Relaxed crystal structures

Y4Fe3Al16 (Pm), relaxed in r2SCAN:
{"group": "Pm", "cell": {"a": 4.096, "b": 6.414, "c": 15.613, "beta": 90.72}, "sites": [["Y", "1a", 0, 0, 0], ["Y", "1a", 0.4776, 0, 0.4982], ["Y", "1b", 0.0143, 0.5, 0.2284], ["Y", "1b", 0.4898, 0.5, 0.7318], ["Fe", "1a", 0.0329, 0, 0.3388], ["Fe", "1a", 0.4949, 0, 0.8407], ["Fe", "1b", 0.456, 0.5, 0.3885], ["Al", "1a", 0.0099, 0, 0.1902], ["Al", "1a", 0.4885, 0, 0.6942], ["Al", "1b", 0.0019, 0.5, 0.0187], ["Al", "1b", 0.4809, 0.5, 0.5379], ["Al", "2c", 0.4979, 0.3012, 0.9281], ["Al", "2c", 0.5066, 0.2611, 0.1091], ["Al", "2c", 0.5222, 0.1978, 0.2993], ["Al", "2c", 0.9691, 0.3014, 0.4294], ["Al", "2c", 0.9842, 0.2536, 0.6165], ["Al", "2c", 0.9931, 0.2031, 0.8101]]}

YFeAl5 (P4/mmm), relaxed in r2SCAN:
{"group": "P4/mmm", "cell": {"a": 4.223, "c": 6.867}, "sites": [["Y", "1a", 0, 0, 0], ["Fe", "1b", 0, 0, 0.5], ["Al", "1c", 0.5, 0.5, 0], ["Al", "4i", 0, 0.5, 0.3114]]}
